Relaxed crystal structures

Cu8RuV7O32 (Cmm2), relaxed in r2SCAN+U+rVV10:
{"group": "Cmm2", "cell": {"a": 11.317, "b": 12.215, "c": 7.417}, "sites": [["Ru", "2a", 0, 0, 0.7132], ["V", "2b", 0, 0.5, 0.7157], ["V", "4d", 0.256, 0, 0.7936], ["V", "4e", 0, 0.2509, 0.2895], ["V", "4c", 0.25, 0.25, 0.211], ["Cu", "4d", 0.1248, 0, 0.2457], ["Cu", "4d", 0.3748, 0, 0.2539], ["Cu", "8f", 0.1267, 0.2511, 0.7495], ["O", "4e", 0, 0.0965, 0.2291], ["O", "4e", 0, 0.4035, 0.2388], ["O", "4e", 0, 0.1514, 0.7584], ["O", "4e", 0, 0.3483, 0.7616], ["O", "8f", 0.2489, 0.1489, 0.7383], ["O", "8f", 0.2497, 0.0965, 0.2681], ["O", "4d", 0.12, 0, 0.5668], ["O", "4d", 0.3785, 0, 0.5867], ["O", "8f", 0.1196, 0.2486, 0.4203], ["O", "8f", 0.1304, 0.2503, 0.0803], ["O", "4d", 0.1262, 0, 0.9147], ["O", "4d", 0.3699, 0, 0.9311]]}

Au8RuV7O32 (Cmm2), relaxed in r2SCAN+U+rVV10:
{"group": "Cmm2", "cell": {"a": 12.001, "b": 12.533, "c": 8.123}, "sites": [["Ru", "2a", 0, 0, 0.7447], ["V", "2b", 0, 0.5, 0.7157], ["V", "4d", 0.2484, 0, 0.7844], ["V", "4e", 0, 0.2502, 0.2869], ["V", "4c", 0.25, 0.25, 0.2204], ["Au", "4d", 0.1251, 0, 0.2572], ["Au", "4d", 0.3751, 0, 0.2523], ["Au", "8f", 0.1254, 0.2519, 0.7519], ["O", "4e", 0, 0.1022, 0.2213], ["O", "4e", 0, 0.3977, 0.2156], ["O", "4e", 0, 0.1527, 0.7946], ["O", "4e", 0, 0.3542, 0.7879], ["O", "8f", 0.2487, 0.1473, 0.7158], ["O", "8f", 0.2503, 0.1024, 0.2898], ["O", "4d", 0.1163, 0, 0.6042], ["O", "4d", 0.3889, 0, 0.596], ["O", "8f", 0.1107, 0.2508, 0.4072], ["O", "8f", 0.1393, 0.2495, 0.1001], ["O", "4d", 0.1388, 0, 0.9119], ["O", "4d", 0.3602, 0, 0.9022]]}

Cu7RuV8O32 (C2/m), relaxed in r2SCAN+U+rVV10:
{"group": "C2/m", "cell": {"a": 11.514, "b": 12.294, "c": 7.083, "beta": 88.84}, "sites": [["Ru", "2a", 0, 0, 0], ["Cu", "2b", 0, 0.5, 0], ["Cu", "4i", 0.2518, 0, 0.0141], ["Cu", "4h", 0, 0.2469, 0.5], ["Cu", "4f", 0.25, 0.25, 0.5], ["V", "4i", 0.1382, 0, 0.5529], ["V", "4i", 0.3815, 0, 0.4672], ["V", "8j", 0.1244, 0.2577, 0.9608], ["O", "8j", 0.122, 0.1001, 0.0204], ["O", "8j", 0.3804, 0.0982, 0.9945], ["O", "8j", 0.1172, 0.1423, 0.4955], ["O", "8j", 0.38, 0.1526, 0.5065], ["O", "4i", 0.9795, 0, 0.2678], ["O", "4i", 0.2556, 0, 0.3404], ["O", "4i", 0.498, 0, 0.3242], ["O", "4i", 0.7497, 0, 0.3065], ["O", "8j", 0.9918, 0.2472, 0.1757], ["O", "8j", 0.2547, 0.2523, 0.1762]]}

Cu6RuV8ReO32 (C2/m), relaxed in r2SCAN+U+rVV10:
{"group": "C2/m", "cell": {"a": 11.796, "b": 12.337, "c": 6.895, "beta": 88.88}, "sites": [["Ru", "2a", 0, 0, 0], ["Re", "2b", 0, 0.5, 0], ["Cu", "4i", 0.2512, 0, -0.002], ["Cu", "4h", 0, 0.2496, 0.5], ["Cu", "4f", 0.25, 0.25, 0.5], ["V", "4i", 0.1295, 0, 0.546], ["V", "4i", 0.3627, 0, 0.4584], ["V", "8j", 0.1259, 0.2451, 0.9607], ["O", "8j", 0.1244, 0.1, 0.0167], ["O", "8j", 0.3829, 0.1013, 0.979], ["O", "8j", 0.1242, 0.1428, 0.4865], ["O", "8j", 0.3805, 0.1394, 0.513], ["O", "4i", 0.9849, 0, 0.2837], ["O", "4i", 0.2539, 0, 0.3109], ["O", "4i", 0.4811, 0, 0.269], ["O", "4i", 0.7547, 0, 0.3159], ["O", "8j", 0.9871, 0.2482, 0.1796], ["O", "8j", 0.2573, 0.2494, 0.1802]]}

Cu4V6WTcO24 (P21/c), relaxed in r2SCAN+U+rVV10:
{"group": "P2_1/c", "cell": {"a": 8.542, "b": 6.819, "c": 13.334, "beta": 105.05}, "sites": [["Tc", "2a", 0, 0, 0], ["W", "2d", 0.5, 0, 0.5], ["Cu", "4e", 0.1764, 0.0025, 0.8353], ["Cu", "4e", 0.3359, 0.0091, 0.6689], ["V", "4e", 0.5849, 0.0456, 0.907], ["V", "4e", 0.7623, 0.9668, 0.752], ["V", "4e", 0.9312, 0.0397, 0.593], ["O", "4e", 0.5105, 0.2114, 0.9895], ["O", "4e", 0.6646, 0.1908, 0.8342], ["O", "4e", 0.6734, 0.8264, 0.8255], ["O", "4e", 0.8331, 0.8228, 0.6718], ["O", "4e", 0.8436, 0.185, 0.6629], ["O", "4e", 0.993, 0.1989, 0.5063], ["O", "4e", 0.2258, 0.0142, 0.9889], ["O", "4e", 0.9519, 0.0148, 0.8481], ["O", "4e", 0.395, 0.9895, 0.8224], ["O", "4e", 0.116, 0.9933, 0.6813], ["O", "4e", 0.5572, 0.0197, 0.647], ["O", "4e", 0.2842, 0.0169, 0.511]]}

Cu4URuV6O24 (P21/c), relaxed in r2SCAN+U+rVV10:
{"group": "P2_1/c", "cell": {"a": 8.574, "b": 6.954, "c": 13.399, "beta": 104.84}, "sites": [["Ru", "2a", 0, 0, 0], ["U", "2d", 0.5, 0, 0.5], ["Cu", "4e", 0.1707, 0.0049, 0.8356], ["Cu", "4e", 0.3274, 0.0035, 0.6714], ["V", "4e", 0.5783, 0.0339, 0.9069], ["V", "4e", 0.761, 0.9638, 0.7562], ["V", "4e", 0.929, 0.0479, 0.593], ["O", "4e", 0.5078, 0.1837, 0.9942], ["O", "4e", 0.662, 0.18, 0.8371], ["O", "4e", 0.6728, 0.8237, 0.8294], ["O", "4e", 0.8227, 0.8268, 0.6702], ["O", "4e", 0.8354, 0.1851, 0.661], ["O", "4e", 0.9937, 0.2031, 0.5104], ["O", "4e", 0.2175, 0.014, 0.9879], ["O", "4e", 0.9481, 0.012, 0.8477], ["O", "4e", 0.3896, 0.9901, 0.8212], ["O", "4e", 0.1093, 0.991, 0.6829], ["O", "4e", 0.5484, 0.0158, 0.6552], ["O", "4e", 0.2727, 0.0127, 0.517]]}

Cu4URuV6O24 (P21/c), relaxed in r2SCAN+U+rVV10:
{"group": "P2_1/c", "cell": {"a": 8.584, "b": 7.036, "c": 13.331, "beta": 104.04}, "sites": [["Ru", "2a", 0, 0, 0], ["U", "2d", 0.5, 0, 0.5], ["Cu", "4e", 0.1731, -0.0074, 0.8368], ["Cu", "4e", 0.333, 0.0036, 0.6735], ["V", "4e", 0.5785, 0.0357, 0.9076], ["V", "4e", 0.7609, 0.9609, 0.7531], ["V", "4e", 0.9374, 0.0336, 0.5932], ["O", "4e", 0.5063, 0.1832, 0.9943], ["O", "4e", 0.6628, 0.1793, 0.8373], ["O", "4e", 0.6749, 0.825, 0.8295], ["O", "4e", 0.8274, 0.8194, 0.6716], ["O", "4e", 0.8371, 0.1719, 0.6615], ["O", "4e", 0.9965, 0.1826, 0.5062], ["O", "4e", 0.2184, 0.0101, 0.9879], ["O", "4e", 0.9504, 0.009, 0.8503], ["O", "4e", 0.3919, 0.9881, 0.822], ["O", "4e", 0.1149, 0.9895, 0.6849], ["O", "4e", 0.5535, 0.0126, 0.6577], ["O", "4e", 0.2794, 0.013, 0.5187]]}

CaCu5RuV6O23 (P21), relaxed in r2SCAN+U+rVV10:
{"group": "P2_1", "cell": {"a": 8.477, "b": 8.417, "c": 13.165, "beta": 108.24}, "sites": [["Ru", "2a", 0.9712, 0.9725, 0.7456], ["Ca", "2a", 0.2304, 0.2574, 0.7327], ["Cu", "2a", 0.1328, 0.972, 0.5647], ["Cu", "2a", 0.3174, -0.0011, 0.4093], ["Cu", "2a", 0.5027, 0.0518, 0.2552], ["Cu", "2a", 0.6778, 0.0392, 0.089], ["Cu", "2a", 0.8329, -0.0194, 0.925], ["V", "2a", 0.5495, 0.0256, 0.6556], ["V", "2a", 0.7182, 0.9172, 0.501], ["V", "2a", 0.9271, 0.1158, 0.3307], ["V", "2a", 0.115, 1.0392, 0.1374], ["V", "2a", 0.2777, 0.0381, -0.01], ["V", "2a", 0.4302, 0.9485, 0.835], ["O", "2a", 0.4704, 0.1199, 0.7519], ["O", "2a", 0.6197, 0.1674, 0.6014], ["O", "2a", 0.6364, 0.8377, 0.5896], ["O", "2a", 0.7861, 0.7741, 0.4395], ["O", "2a", 0.8767, 0.2259, 0.4162], ["O", "2a", 0.0128, 0.2183, 0.2489], ["O", "2a", 0.1787, 0.888, 0.0788], ["O", "2a", 0.1683, 0.186, 0.065], ["O", "2a", 0.322, 0.1694, 0.9081], ["O", "2a", 0.3255, 0.8639, 0.922], ["O", "2a", 0.4752, 0.8103, 0.7622], ["O", "2a", 0.1898, 0.9908, 0.7284], ["O", "2a", 0.9115, 0.0052, 0.5858], ["O", "2a", 0.3556, 0.9764, 0.5574], ["O", "2a", 0.0731, 0.9747, 0.4012], ["O", "2a", 0.5548, 0.0156, 0.4056], ["O", "2a", 0.2749, 0.0312, 0.2621], ["O", "2a", 0.7381, 0.0233, 0.2475], ["O", "2a", 0.4604, 1.0405, 0.1011], ["O", "2a", 0.8973, 0.003, 0.0857], ["O", "2a", 0.6168, -0.0129, 0.939], ["O", "2a", 0.0412, 1.0095, 0.8944], ["O", "2a", 0.7591, 0.9776, 0.7676]]}

Cu5GaRuV6O23 (P21), relaxed in r2SCAN+U+rVV10:
{"group": "P2_1", "cell": {"a": 8.406, "b": 7.492, "c": 13.137, "beta": 104.77}, "sites": [["Ru", "2a", 0.9878, 0.9886, 0.7378], ["Ga", "2a", 0.2426, 0.2374, 0.7408], ["Cu", "2a", 0.143, 0.9961, 0.5736], ["Cu", "2a", 0.3073, 0.0112, 0.4047], ["Cu", "2a", 0.4779, 0.0339, 0.2397], ["Cu", "2a", 0.6788, 0.0305, 0.0894], ["Cu", "2a", 0.8559, 0.9902, 0.9246], ["V", "2a", 0.5502, 0.0232, 0.6517], ["V", "2a", 0.711, 0.9649, 0.4881], ["V", "2a", 0.9003, 0.0831, 0.3444], ["V", "2a", 0.0834, 0.9056, 0.163], ["V", "2a", 0.2541, 0.033, 0.9936], ["V", "2a", 0.4634, 0.9545, 0.8504], ["O", "2a", 0.4612, 0.1538, 0.7408], ["O", "2a", 0.6472, 0.157, 0.5841], ["O", "2a", 0.6505, 0.8308, 0.5751], ["O", "2a", 0.8091, 0.8363, 0.4105], ["O", "2a", 0.8124, 0.1883, 0.4266], ["O", "2a", 0.9627, 0.2429, 0.2707], ["O", "2a", 0.9916, 0.7611, 0.2414], ["O", "2a", 0.1735, 0.8206, 0.0753], ["O", "2a", 0.1773, 0.1929, 0.0472], ["O", "2a", 0.3243, 0.1461, 0.8856], ["O", "2a", 0.3558, 0.8172, 0.9066], ["O", "2a", 0.5093, 0.8287, 0.7506], ["O", "2a", 0.9352, 0.0051, 0.593], ["O", "2a", 0.3631, 1.0005, 0.5596], ["O", "2a", 0.0867, 1.0018, 0.415], ["O", "2a", 0.5279, 0.0029, 0.3913], ["O", "2a", 0.244, 0.019, 0.2506], ["O", "2a", 0.7221, -0.0137, 0.2373], ["O", "2a", 0.4479, 0.0079, 0.0911], ["O", "2a", 0.9139, 0.0162, 0.0875], ["O", "2a", 0.6406, 0.0032, 0.9424], ["O", "2a", 0.0616, 0.9696, 0.8929], ["O", "2a", 0.782, 1.0125, 0.7687]]}

Cu5ZnRuV6O23 (P21), relaxed in r2SCAN+U+rVV10:
{"group": "P2_1", "cell": {"a": 8.528, "b": 7.671, "c": 13.252, "beta": 106.96}, "sites": [["Ru", "2a", 0.9915, 0.9943, 0.7428], ["Zn", "2a", 0.2817, 0.2461, 0.7256], ["Cu", "2a", 0.1528, 0.9694, 0.569], ["Cu", "2a", 0.3183, -0.0087, 0.4062], ["Cu", "2a", 0.4896, 0.0317, 0.2442], ["Cu", "2a", 0.6853, 0.0123, 0.0854], ["Cu", "2a", 0.8469, 1.0045, 0.9189], ["V", "2a", 0.5696, 0.0353, 0.6464], ["V", "2a", 0.73, 0.9643, 0.4901], ["V", "2a", 0.92, 0.081, 0.3368], ["V", "2a", 0.1199, -0.0063, 0.1281], ["V", "2a", 0.288, 0.0369, 0.9834], ["V", "2a", 0.4526, 0.949, 0.8327], ["O", "2a", 0.4989, 0.142, 0.7486], ["O", "2a", 0.6439, 0.1819, 0.5841], ["O", "2a", 0.6583, 0.8506, 0.5791], ["O", "2a", 0.8053, 0.8144, 0.426], ["O", "2a", 0.8292, 0.1799, 0.4176], ["O", "2a", -0.0096, 0.2198, 0.2642], ["O", "2a", 0.1824, 0.834, 0.0657], ["O", "2a", 0.1843, 0.1681, 0.0676], ["O", "2a", 0.3455, 0.1792, 0.9069], ["O", "2a", 0.3398, 0.8483, 0.9106], ["O", "2a", 0.4997, 0.804, 0.7552], ["O", "2a", 0.2153, 0.006, 0.7253], ["O", "2a", 0.9377, 0.012, 0.5914], ["O", "2a", 0.374, 0.9958, 0.5582], ["O", "2a", 0.0923, 0.9689, 0.4133], ["O", "2a", 0.5398, 0.0137, 0.3927], ["O", "2a", 0.255, -0.0122, 0.2553], ["O", "2a", 0.7461, -0.0202, 0.238], ["O", "2a", 0.4648, 0.0212, 0.0957], ["O", "2a", 0.906, -0.0079, 0.0791], ["O", "2a", 0.6317, -0.0112, 0.9339], ["O", "2a", 0.0592, 1.019, 0.8925], ["O", "2a", 0.7806, 0.9989, 0.7621]]}

Cu7RuV8O32 (C2/m), relaxed in r2SCAN:
{"group": "C2/m", "cell": {"a": 11.393, "b": 12.321, "c": 7.275, "beta": 89.03}, "sites": [["Ru", "2a", 0, 0, 0], ["Cu", "2b", 0, 0.5, 0], ["Cu", "4i", 0.2507, 0, 0.0124], ["Cu", "4h", 0, 0.2465, 0.5], ["Cu", "4f", 0.25, 0.25, 0.5], ["V", "4i", 0.1353, 0, 0.5628], ["V", "4i", 0.3794, 0, 0.4657], ["V", "8j", 0.1261, 0.2573, 0.9605], ["O", "8j", 0.1286, 0.0988, 0.0199], ["O", "8j", 0.3738, 0.0967, 1.0015], ["O", "8j", 0.1245, 0.1473, 0.4981], ["O", "8j", 0.3767, 0.1547, 0.5038], ["O", "4i", 0.98, 0, 0.2783], ["O", "4i", 0.2554, 0, 0.3437], ["O", "4i", 0.4982, 0, 0.3277], ["O", "4i", 0.7483, 0, 0.3095], ["O", "8j", 0.9932, 0.2483, 0.1708], ["O", "8j", 0.2537, 0.2535, 0.1727]]}
